Relaxed structures: P4/mmm Ba2Nb5O9(001) on P6/mmm ThIr5(10-10)

4 cells of Ba2Nb5O9(001) on 3 of ThIr5(10-10), with [100] along [0001]; the film is strained by +4.0% and −5.0% in the plane and +0.7% along its normal. The learned potential PET-MAD placed the film on the substrate, for up to three pairs of terminations. DFT then relaxed up to 6 Å on each side of the interface, with the rest of the substrate held and the rest of the film rigid, and the same atoms of each slab alone.

The strained slab of P4/mmm Ba2Nb5O9(001) alone (8 Ba, 20 Nb and 36 O atoms), relaxed in r2SCAN+rVV10:
64
Lattice="4.3327 0 0 0 15.8432 0 0 0 24" pbc="T T F"
O 4.315 0.742 6.942
O 2.138 2.722 6.898
O 4.315 4.702 6.942
O 2.138 6.683 6.898
O 4.315 8.664 6.942
O 2.138 10.644 6.898
O 4.315 12.624 6.942
O 2.138 14.605 6.898
Nb 2.194 0.742 7.02
Nb 2.194 4.703 7.021
Nb 2.196 8.663 7.02
Nb 2.194 12.624 7.021
Nb 4.306 0.742 8.965
Nb 2.164 2.722 8.982
Nb 4.306 4.703 8.965
Nb 2.164 6.683 8.982
Nb 4.305 8.664 8.965
Nb 2.164 10.643 8.982
Nb 4.306 12.624 8.965
Nb 2.164 14.604 8.982
O 4.331 2.722 9.082
O 4.331 6.683 9.082
O 4.331 10.644 9.082
O 4.331 14.605 9.082
Nb 2.166 0.742 11.028
Nb 2.166 4.703 11.028
Nb 2.166 8.664 11.028
Nb 2.166 12.624 11.028
O 4.329 0.742 11.139
O 2.155 2.722 11.127
O 4.329 4.703 11.139
O 2.155 6.683 11.127
O 4.329 8.664 11.139
O 2.155 10.644 11.127
O 4.329 12.624 11.139
O 2.155 14.605 11.127
Ba 0.002 2.722 13.027
Ba 0.002 6.683 13.027
Ba 0.002 10.644 13.027
Ba 0.002 14.605 13.027
O 2.166 0.742 13.172
O 2.166 4.703 13.172
O 2.166 8.664 13.172
O 2.166 12.624 13.172
Nb 2.168 0.741 15.158
O 4.332 0.741 15.186
O 2.169 2.721 15.16
Nb 2.168 4.701 15.158
O 4.332 4.702 15.186
O 2.169 6.681 15.16
Nb 2.168 8.662 15.158
O 4.332 8.663 15.186
O 2.169 10.642 15.16
Nb 2.168 12.623 15.158
O 4.332 12.624 15.186
O 2.169 14.603 15.16
Ba 0.01 2.723 17.035
Ba 0.01 6.684 17.035
Ba 0.01 10.645 17.035
Ba 0.01 14.605 17.035
O 2.161 0.739 17.142
O 2.161 4.699 17.142
O 2.161 8.66 17.142
O 2.161 12.621 17.142

The interface (8 Ba, 45 Ir, 20 Nb, 36 O and 9 Th atoms), relaxed in r2SCAN+rVV10:
118
Lattice="4.3327 0 0 0 15.8432 0 0 0 38.4" pbc="T T F"
Ir 2.163 0.151 6.69
Ir 2.163 5.432 6.69
Ir 2.163 10.713 6.69
Th 4.295 2.402 6.941
Th 4.295 7.683 6.941
Th 4.295 12.964 6.941
Ir 4.33 5.081 8.11
Ir 4.33 10.362 8.11
Ir 4.33 15.643 8.11
Ir 2.158 3.677 8.715
Ir 2.158 8.958 8.715
Ir 2.158 14.239 8.715
Ir 2.157 1.017 9.151
Ir 2.157 6.298 9.151
Ir 2.157 11.579 9.151
Ir 4.33 2.53 9.776
Ir 4.33 7.811 9.776
Ir 4.33 13.092 9.776
Ir 2.159 2.683 11.201
Ir 2.159 7.964 11.201
Ir 2.159 13.245 11.201
Th 4.276 5.22 11.289
Th 4.276 10.5 11.289
Th 4.276 15.782 11.289
Ir 0 2.64 12.741
Ir 0 7.922 12.741
Ir 0 13.203 12.741
Ir 2.166 1.32 13.503
Ir 2.166 3.961 13.503
Ir 2.166 6.601 13.503
Ir 2.166 9.242 13.503
Ir 2.166 11.882 13.503
Ir 2.166 14.523 13.503
Ir 0.032 0 14.364
Ir 0.022 5.279 14.37
Ir 0.032 10.559 14.363
Th 4.122 2.644 15.674
Th 4.12 7.927 15.674
Th 4.166 13.207 15.662
Ir 2.208 5.292 15.819
Ir 2.23 10.585 15.817
Ir 2.23 15.838 15.817
Ir 1.455 1.362 17.863
Ir 1.453 3.927 17.901
Ir 1.453 6.641 17.899
Ir 1.455 9.205 17.864
Ir 1.452 11.91 17.901
Ir 1.452 14.5 17.903
Ir 3.635 5.282 18.146
Ir 3.626 0.001 18.161
Ir 3.626 10.564 18.16
Ir 3.611 2.645 18.526
Ir 3.61 7.92 18.526
Ir 3.615 13.204 18.51
Ba 1.617 5.293 20.988
Ba 1.554 1.308 21.077
Ba 1.557 9.277 21.078
Ba 1.527 13.214 21.147
O 4.115 3.34 21.607
O 4.115 7.247 21.607
O 4.079 11.215 21.604
O 4.077 15.213 21.604
Nb 3.785 3.319 23.436
Nb 3.785 7.267 23.436
Nb 3.771 11.229 23.444
Nb 3.77 15.201 23.444
O 4.037 1.333 23.532
O 1.906 3.308 23.47
O 1.906 7.279 23.47
O 4.037 9.254 23.532
O 1.89 11.237 23.472
O 4.032 13.215 23.521
O 1.889 15.193 23.472
O 4.029 5.294 23.563
O 4.004 3.307 25.463
O 4.004 7.28 25.463
O 3.993 11.237 25.459
O 3.992 15.193 25.459
Ba 1.724 1.34 25.571
Ba 1.728 5.293 25.565
Ba 1.724 9.247 25.571
Ba 1.721 13.215 25.575
O 3.942 1.332 27.483
O 1.776 3.312 27.503
O 3.942 5.293 27.483
O 1.776 7.273 27.503
O 3.942 9.254 27.483
O 1.776 11.234 27.503
O 3.942 13.214 27.483
O 1.776 15.195 27.503
Nb 3.947 3.313 27.598
Nb 3.947 7.274 27.598
Nb 3.947 11.234 27.598
Nb 3.947 15.195 27.598
O 1.781 1.332 29.551
Nb 3.944 1.33 29.646
O 1.781 5.293 29.551
Nb 3.944 5.291 29.646
O 1.781 9.254 29.551
Nb 3.944 9.252 29.646
O 1.781 13.214 29.551
Nb 3.944 13.212 29.646
Nb 1.772 3.312 29.676
Nb 1.772 7.273 29.676
Nb 1.772 11.234 29.676
Nb 1.772 15.195 29.676
Nb 3.957 3.32 31.616
Nb 3.957 7.281 31.616
Nb 3.957 11.242 31.616
Nb 3.957 15.203 31.616
O 1.769 3.315 31.701
O 1.769 7.276 31.701
O 1.769 11.237 31.701
O 1.769 15.198 31.701
O 3.93 1.338 31.764
O 3.93 5.299 31.764
O 3.93 9.26 31.764
O 3.93 13.221 31.764

The strained slab of P4/mmm Ba2Nb5O9(001) alone (8 Ba, 20 Nb and 36 O atoms), relaxed in r2SCAN+rVV10:
64
Lattice="4.3327 0 0 0 15.8432 0 0 0 24" pbc="T T F"
O 3.927 3.313 6.898
O 3.927 7.275 6.898
O 3.929 11.235 6.898
O 3.929 15.196 6.898
Ba 1.771 1.333 6.956
Ba 1.772 5.294 6.957
Ba 1.771 9.255 6.956
Ba 1.769 13.216 6.957
O 3.933 1.333 8.846
O 1.764 3.313 8.824
Nb 3.934 3.313 8.848
O 3.933 5.294 8.846
O 1.764 7.274 8.824
Nb 3.934 7.274 8.849
O 3.933 9.255 8.847
O 1.764 11.235 8.824
Nb 3.934 11.235 8.848
O 3.933 13.216 8.846
O 1.765 15.196 8.824
Nb 3.933 15.196 8.849
O 3.931 3.314 10.836
O 3.931 7.274 10.836
O 3.931 11.236 10.836
O 3.932 15.196 10.836
Ba 1.765 1.333 10.985
Ba 1.765 5.294 10.985
Ba 1.765 9.254 10.985
Ba 1.765 13.215 10.985
O 3.925 1.333 12.864
O 1.759 3.313 12.883
O 3.925 5.294 12.864
O 1.759 7.274 12.883
O 3.925 9.255 12.864
O 1.759 11.235 12.883
O 3.925 13.215 12.864
O 1.759 15.195 12.883
Nb 3.93 3.314 12.979
Nb 3.93 7.275 12.979
Nb 3.93 11.235 12.979
Nb 3.93 15.196 12.979
O 1.765 1.333 14.932
O 1.765 5.294 14.932
O 1.765 9.254 14.932
O 1.765 13.215 14.932
Nb 3.928 1.331 15.027
Nb 3.928 5.292 15.027
Nb 3.928 9.252 15.027
Nb 3.928 13.213 15.027
Nb 1.756 3.313 15.057
Nb 1.756 7.274 15.057
Nb 1.756 11.235 15.057
Nb 1.756 15.195 15.057
Nb 3.941 3.321 16.997
Nb 3.941 7.282 16.997
Nb 3.941 11.243 16.997
Nb 3.941 15.204 16.997
O 3.913 1.339 17.145
O 1.752 3.316 17.082
O 3.913 5.3 17.145
O 1.752 7.277 17.082
O 3.913 9.261 17.145
O 1.752 11.238 17.082
O 3.913 13.222 17.145
O 1.752 15.199 17.082

The interface (8 Ba, 45 Ir, 20 Nb, 36 O and 9 Th atoms), relaxed in r2SCAN+rVV10:
118
Lattice="4.3327 0 0 0 15.8432 0 0 0 38.4" pbc="T T F"
Ir 2.163 0.151 6.994
Ir 2.163 5.432 6.994
Ir 2.163 10.713 6.994
Th 4.295 2.402 7.244
Th 4.295 7.683 7.244
Th 4.295 12.964 7.244
Ir 4.33 5.081 8.413
Ir 4.33 10.362 8.413
Ir 4.33 15.643 8.413
Ir 2.158 3.677 9.019
Ir 2.158 8.958 9.019
Ir 2.158 14.239 9.019
Ir 2.157 1.017 9.454
Ir 2.157 6.298 9.454
Ir 2.157 11.579 9.454
Ir 4.33 2.53 10.08
Ir 4.33 7.811 10.08
Ir 4.33 13.092 10.08
Ir 2.159 2.683 11.505
Ir 2.159 7.964 11.505
Ir 2.159 13.245 11.505
Th 4.276 5.22 11.593
Th 4.276 10.5 11.593
Th 4.276 15.782 11.593
Ir 0 2.64 13.044
Ir 0 7.922 13.044
Ir 0 13.203 13.044
Ir 2.166 1.32 13.806
Ir 2.166 3.961 13.806
Ir 2.166 6.601 13.806
Ir 2.166 9.242 13.806
Ir 2.166 11.882 13.806
Ir 2.166 14.523 13.806
Ir 4.331 5.283 14.632
Ir 0.011 10.563 14.733
Ir 0.011 15.836 14.727
Th 0.03 2.708 15.99
Th 0.026 7.864 15.994
Th 4.297 13.208 16.009
Ir 2.186 0.044 16.1
Ir 2.178 5.288 16.134
Ir 2.185 10.549 16.102
Ir 4.129 5.265 18.024
Ir 1.961 1.33 18.227
Ir 1.962 9.206 18.225
Ir 1.973 11.916 18.259
Ir 1.975 14.464 18.259
Ir 1.999 3.924 18.419
Ir 1.998 6.614 18.421
Ir 4.124 0.006 18.608
Ir 4.123 10.528 18.607
Ir 4.119 2.59 18.828
Ir 4.118 7.944 18.828
Ir 4.156 13.188 18.902
Nb 1.364 3.299 20.838
Nb 1.369 7.23 20.839
Nb 0.776 11.21 20.814
Nb 0.776 15.161 20.815
O 1.183 1.282 21.392
O 3.314 3.281 21.416
O 1.122 5.266 21.384
O 3.317 7.248 21.418
O 1.183 9.246 21.393
O 1.1 13.186 21.428
O 3.251 11.252 21.452
O 3.251 15.116 21.451
Nb 1.15 1.279 23.372
O 3.318 1.296 23.377
Nb 3.329 3.279 23.445
Nb 1.149 5.265 23.39
O 3.317 5.264 23.381
Nb 3.327 7.249 23.447
Nb 1.15 9.248 23.373
O 3.318 9.232 23.378
Nb 1.149 13.186 23.394
O 3.31 13.186 23.421
Nb 3.37 11.209 23.49
Nb 3.368 15.162 23.489
Nb 1.156 3.281 25.407
Nb 1.156 7.247 25.408
Nb 1.151 11.205 25.428
Nb 1.152 15.166 25.428
O 1.179 1.303 25.568
O 3.329 3.281 25.576
O 1.163 5.264 25.567
O 3.329 7.246 25.578
O 1.179 9.224 25.569
O 3.331 11.204 25.606
O 1.186 13.185 25.588
O 3.331 15.167 25.606
Ba 3.321 1.303 27.473
Ba 3.321 5.264 27.473
Ba 3.321 9.224 27.473
Ba 3.321 13.185 27.473
O 1.153 3.283 27.618
O 1.153 7.244 27.618
O 1.153 11.205 27.618
O 1.153 15.166 27.618
O 1.156 1.301 29.606
Nb 1.155 3.282 29.604
O 3.319 3.282 29.632
O 1.156 5.262 29.606
Nb 1.155 7.242 29.604
O 3.319 7.243 29.632
O 1.156 9.223 29.606
Nb 1.155 11.203 29.604
O 3.319 11.204 29.632
O 1.156 13.183 29.606
Nb 1.155 15.164 29.604
O 3.319 15.165 29.632
Ba 3.329 1.304 31.481
Ba 3.329 5.264 31.481
Ba 3.329 9.225 31.481
Ba 3.329 13.186 31.481
O 1.147 3.28 31.588
O 1.147 7.241 31.588
O 1.147 11.201 31.588
O 1.147 15.162 31.588
